Relaxed structures: Pnma YAlO3(100) on Pca21 HfO2(100)

2 cells of YAlO3(100) on 3 of HfO2(100), with [001] along [001]; the film is strained by +2.2% and −2.5% in the plane and +0.3% along its normal. The learned potential PET-MAD placed the film on the substrate, for up to three pairs of terminations. DFT then relaxed up to 6 Å on each side of the interface, with the rest of the substrate held and the rest of the film rigid, and the same atoms of each slab alone.

The interface (28 Al, 42 Hf, 168 O and 28 Y atoms), relaxed in r2SCAN+rVV10:
266
Lattice="0 5.0371 0 -15.0441 0 0 0 0 50.4" pbc="T T F"
O -15.03 3.817 6.981
O -10.015 3.817 6.981
O -5 3.817 6.981
O -12.581 1.127 7.166
O -7.566 1.127 7.166
O -2.552 1.127 7.166
Hf -13.841 2.534 7.915
Hf -8.826 2.534 7.915
Hf -3.812 2.534 7.915
Hf -11.252 4.989 8.097
Hf -6.237 4.989 8.097
Hf -1.223 4.989 8.097
O -12.324 3.434 8.783
O -7.309 3.434 8.783
O -2.295 3.434 8.783
O -14.961 1.286 9.032
O -9.947 1.286 9.032
O -4.932 1.286 9.032
O -14.935 3.794 9.571
O -9.92 3.794 9.571
O -4.905 3.794 9.571
O -12.306 0.844 9.909
O -7.291 0.844 9.909
O -2.277 0.844 9.909
Hf -11.226 2.518 10.505
Hf -6.211 2.518 10.505
Hf -1.196 2.518 10.505
Hf -13.865 5.009 10.831
Hf -8.851 5.009 10.831
Hf -3.836 5.009 10.831
O -12.864 3.27 11.402
O -7.85 3.27 11.402
O -2.835 3.27 11.402
O -10.213 1.26 11.823
O -5.198 1.26 11.823
O -0.183 1.26 11.823
O -10.221 3.772 12.129
O -5.206 3.772 12.129
O -0.191 3.772 12.129
O -12.898 0.694 12.617
O -7.884 0.694 12.617
O -2.869 0.694 12.617
Hf -13.879 2.522 13.135
Hf -8.864 2.522 13.135
Hf -3.85 2.522 13.135
Hf -11.194 0.003 13.476
Hf -6.18 0.003 13.476
Hf -1.165 0.003 13.476
O -12.175 3.213 13.995
O -7.16 3.213 13.995
O -2.146 3.213 13.995
O -14.841 1.261 14.532
O -9.826 1.261 14.532
O -4.812 1.261 14.532
O -14.841 3.779 14.691
O -9.826 3.779 14.691
O -4.812 3.779 14.691
O -12.175 0.694 15.228
O -7.16 0.694 15.228
O -2.146 0.694 15.228
Hf -11.194 2.522 15.747
Hf -6.18 2.522 15.747
Hf -1.165 2.522 15.747
Hf -13.879 0.003 16.088
Hf -8.864 0.003 16.088
Hf -3.85 0.003 16.088
O -12.898 3.213 16.606
O -7.884 3.213 16.606
O -2.869 3.213 16.606
O -10.232 1.261 17.143
O -5.218 1.261 17.143
O -0.203 1.261 17.143
O -10.232 3.779 17.302
O -5.218 3.779 17.302
O -0.203 3.779 17.302
O -12.898 0.694 17.84
O -7.884 0.694 17.84
O -2.869 0.694 17.84
Hf -13.879 2.522 18.358
Hf -8.864 2.522 18.358
Hf -3.85 2.522 18.358
Hf -11.194 0.003 18.699
Hf -6.18 0.003 18.699
Hf -1.165 0.003 18.699
O -12.175 3.213 19.217
O -7.16 3.213 19.217
O -2.146 3.213 19.217
O -4.792 1.206 19.721
O -9.843 1.277 19.744
O -14.854 1.298 19.761
O -14.836 3.828 19.94
O -9.834 3.798 19.922
O -4.828 3.704 19.951
O -12.204 0.736 20.442
O -7.176 0.711 20.447
O -2.108 0.654 20.478
Hf -6.191 2.454 21
Hf -1.119 2.547 20.985
Hf -11.223 2.559 20.963
Hf -8.883 0.041 21.314
Hf -13.889 0.101 21.345
Hf -3.749 4.841 21.295
O -12.932 3.303 21.762
O -7.851 3.3 21.817
O -2.83 3.002 21.929
O -5.132 1.031 22.267
O -10.259 1.312 22.327
O -0.15 1.436 22.417
O -10.263 3.883 22.519
O -0.273 3.96 22.647
O -5.158 3.562 22.671
O -2.778 0.368 23.051
O -12.873 0.755 23.106
O -7.918 0.78 23.096
Hf -3.784 2.017 23.55
Hf -9.022 2.583 23.574
Hf -13.821 2.771 23.588
Hf -6.286 4.846 23.81
Hf -11.209 0.075 23.969
Hf -0.942 0.257 24.158
O -12.025 3.207 24.302
O -7.415 3.252 24.379
O -5.224 1.425 24.878
O -10.028 1.486 24.99
O -14.574 1.603 25.02
O -2.396 1.761 25.131
O -14.417 4.178 25.148
O -9.667 4.047 25.311
O -5.684 4.12 25.641
O -2.017 4.241 25.559
O -11.98 0.215 26.055
O -7.627 0.849 26.276
Al -13.769 0.493 26.428
Al -9.385 0.499 26.4
Y -11.434 2.965 26.366
Al -5.778 0.607 26.603
Y -3.916 3.134 26.573
Y -7.545 3.182 26.62
Al -2.217 0.567 26.77
Y -0.433 3.003 26.76
O -3.997 0.287 26.929
O -0.431 0.783 27.026
O -13.171 1.98 27.507
O -9.992 1.811 27.585
O -5.654 2.114 27.606
O -2.459 2.046 27.796
O -9.381 4.41 27.909
O -13.67 4.466 28.018
O -6.263 4.585 28.154
O -2.018 4.49 28.262
Y -11.629 0.575 28.773
O -7.83 2.607 29.024
Y -4.064 0.559 29.091
O -0.272 2.68 29.123
Al -13.461 3.011 29.132
Al -9.664 2.97 29.12
Al -5.994 3.038 29.208
O -11.538 3.394 29.153
Al -2.141 3.022 29.296
O -4.116 3.387 29.32
Y -0.274 0.415 29.373
Y -7.867 0.415 29.463
O -13.094 1.523 30.222
O -10.053 1.496 30.235
O -5.669 1.547 30.303
O -2.506 1.551 30.346
O -13.745 4.049 30.729
O -9.376 4.035 30.708
O -1.885 4.044 30.807
O -6.295 4.058 30.759
Y -11.591 2.939 31.541
Y -4.069 2.939 31.541
O -7.829 0.917 31.726
O -0.307 0.917 31.726
Al -13.47 0.505 31.838
Al -9.71 0.505 31.837
Al -5.948 0.505 31.838
Al -2.188 0.505 31.837
O -11.59 0.093 31.948
O -4.068 0.093 31.948
Y -7.827 3.107 32.131
Y -0.305 3.107 32.131
O -13.136 1.999 32.931
O -10.042 1.997 32.93
O -5.614 1.999 32.931
O -2.52 1.997 32.93
O -13.804 4.516 33.403
O -9.375 4.517 33.403
O -6.282 4.516 33.403
O -1.853 4.517 33.403
Y -11.588 0.591 34.204
Y -4.066 0.591 34.204
O -7.829 2.613 34.387
O -0.307 2.613 34.387
Al -13.471 3.024 34.498
Al -9.709 3.025 34.497
Al -5.949 3.024 34.498
Al -2.187 3.025 34.497
O -11.589 3.436 34.608
O -4.067 3.436 34.608
Y -7.831 0.419 34.793
Y -0.309 0.419 34.793
O -13.136 1.533 35.593
O -10.043 1.531 35.591
O -5.614 1.533 35.593
O -2.521 1.531 35.591
O -13.804 4.049 36.066
O -9.376 4.05 36.065
O -6.282 4.049 36.066
O -1.853 4.05 36.065
Y -11.591 2.939 36.864
Y -4.069 2.939 36.864
O -7.829 0.917 37.049
O -0.307 0.917 37.049
Al -13.47 0.505 37.16
Al -9.71 0.505 37.16
Al -5.948 0.505 37.16
Al -2.188 0.505 37.16
O -11.59 0.093 37.27
O -4.068 0.093 37.27
Y -7.827 3.107 37.453
Y -0.305 3.107 37.453
O -13.136 1.999 38.254
O -10.042 1.997 38.252
O -5.614 1.999 38.254
O -2.52 1.997 38.252
O -13.807 4.508 38.727
O -9.373 4.507 38.727
O -6.285 4.508 38.727
O -1.851 4.507 38.727
Y -11.589 0.584 39.505
Y -4.067 0.584 39.505
O -7.828 2.619 39.753
O -0.306 2.619 39.753
Al -13.45 3.031 39.843
Al -9.728 3.031 39.841
Al -5.927 3.031 39.843
Al -2.206 3.031 39.841
O -11.589 3.438 39.962
O -4.067 3.438 39.962
Y -7.829 0.372 40.148
Y -0.307 0.372 40.148
O -13.156 1.504 40.835
O -10.024 1.505 40.836
O -5.634 1.504 40.835
O -2.502 1.505 40.836
O -13.781 4.054 41.452
O -9.399 4.054 41.453
O -6.259 4.054 41.452
O -1.877 4.054 41.453
Y -11.588 2.944 42.327
Y -4.066 2.944 42.327
Al -13.374 0.606 42.386
Al -9.802 0.606 42.387
Al -5.852 0.606 42.386
Al -2.28 0.606 42.387
O -7.829 0.699 42.482
O -0.307 0.699 42.482
O -11.588 0.101 42.642
O -4.066 0.101 42.642
Y -7.829 2.9 42.801
Y -0.306 2.9 42.801
O -13.358 2.104 43.411
O -9.821 2.104 43.414
O -5.837 2.104 43.411
O -2.299 2.104 43.414

The strained slab of Pnma YAlO3(100) alone (28 Al, 84 O and 28 Y atoms), relaxed in r2SCAN+rVV10:
140
Lattice="0 5.0371 0 -15.0441 0 0 0 0 32" pbc="T T F"
O -13.586 3.959 7.099
O -9.605 3.959 7.099
O -6.064 3.959 7.099
O -2.083 3.959 7.099
Y -11.596 3.159 7.703
Y -4.074 3.159 7.703
O -7.835 0.914 7.858
O -0.313 0.914 7.858
O -11.596 0.328 8.015
O -4.074 0.328 8.015
Al -13.572 0.413 8.119
Al -9.619 0.413 8.119
Al -6.05 0.413 8.119
Al -2.097 0.413 8.119
Y -7.835 3.108 8.166
Y -0.313 3.108 8.166
O -13.17 2.004 9.04
O -10.021 2.004 9.04
O -5.649 2.004 9.04
O -2.499 2.004 9.04
O -13.785 4.555 9.669
O -9.406 4.555 9.669
O -6.263 4.555 9.669
O -1.884 4.555 9.669
Y -11.596 0.644 10.347
Y -4.074 0.644 10.347
O -7.835 2.625 10.533
O -0.313 2.625 10.533
Al -13.497 3.027 10.659
Al -9.694 3.027 10.66
Al -5.975 3.027 10.659
Al -2.172 3.027 10.66
O -11.596 3.435 10.727
O -4.074 3.435 10.727
Y -7.835 0.441 11.004
Y -0.313 0.441 11.004
O -13.144 1.545 11.757
O -10.047 1.544 11.757
O -5.622 1.545 11.757
O -2.525 1.544 11.757
O -13.802 4.051 12.259
O -9.388 4.051 12.259
O -6.28 4.051 12.259
O -1.866 4.051 12.259
Y -11.597 2.954 13.04
Y -4.075 2.954 13.04
O -7.835 0.932 13.225
O -0.313 0.932 13.225
Al -13.476 0.521 13.336
Al -9.715 0.52 13.335
Al -5.954 0.521 13.336
Al -2.193 0.52 13.335
O -11.595 0.108 13.446
O -4.073 0.108 13.446
Y -7.833 3.123 13.629
Y -0.311 3.123 13.629
O -13.142 2.014 14.43
O -10.047 2.012 14.428
O -5.62 2.014 14.43
O -2.525 2.012 14.428
O -13.81 4.531 14.902
O -9.381 4.532 14.902
O -6.288 4.531 14.902
O -1.859 4.532 14.902
Y -11.594 0.606 15.703
Y -4.072 0.606 15.703
O -7.835 2.628 15.886
O -0.313 2.628 15.886
Al -13.476 3.039 15.996
Al -9.715 3.04 15.996
Al -5.954 3.039 15.996
Al -2.193 3.04 15.996
O -11.595 3.452 16.106
O -4.073 3.452 16.106
Y -7.836 0.435 16.291
Y -0.314 0.435 16.291
O -13.141 1.548 17.092
O -10.048 1.546 17.09
O -5.619 1.548 17.092
O -2.526 1.546 17.09
O -13.81 4.065 17.564
O -9.381 4.065 17.563
O -6.288 4.065 17.564
O -1.859 4.065 17.563
Y -11.597 2.954 18.362
Y -4.075 2.954 18.362
O -7.835 0.932 18.547
O -0.313 0.932 18.547
Al -13.476 0.521 18.659
Al -9.715 0.52 18.658
Al -5.954 0.521 18.659
Al -2.193 0.52 18.658
O -11.595 0.108 18.769
O -4.073 0.108 18.769
Y -7.833 3.123 18.952
Y -0.311 3.123 18.952
O -13.142 2.014 19.752
O -10.047 2.012 19.75
O -5.62 2.014 19.752
O -2.525 2.012 19.75
O -13.812 4.523 20.226
O -9.378 4.523 20.226
O -6.29 4.523 20.226
O -1.856 4.523 20.226
Y -11.595 0.599 21.003
Y -4.073 0.599 21.003
O -7.834 2.634 21.251
O -0.311 2.634 21.251
Al -13.455 3.047 21.341
Al -9.734 3.046 21.34
Al -5.933 3.047 21.341
Al -2.212 3.046 21.34
O -11.594 3.453 21.461
O -4.072 3.453 21.461
Y -7.835 0.388 21.646
Y -0.313 0.388 21.646
O -13.161 1.52 22.334
O -10.029 1.52 22.334
O -5.639 1.52 22.334
O -2.507 1.52 22.334
O -13.787 4.07 22.951
O -9.405 4.07 22.951
O -6.264 4.07 22.951
O -1.883 4.07 22.951
Y -11.594 2.96 23.825
Y -4.072 2.96 23.825
Al -13.38 0.621 23.885
Al -9.808 0.621 23.886
Al -5.858 0.621 23.885
Al -2.286 0.621 23.886
O -7.834 0.714 23.981
O -0.312 0.714 23.981
O -11.594 0.117 24.14
O -4.072 0.117 24.14
Y -7.834 2.915 24.3
Y -0.312 2.915 24.3
O -13.364 2.119 24.909
O -9.826 2.119 24.912
O -5.842 2.119 24.909
O -2.304 2.119 24.912
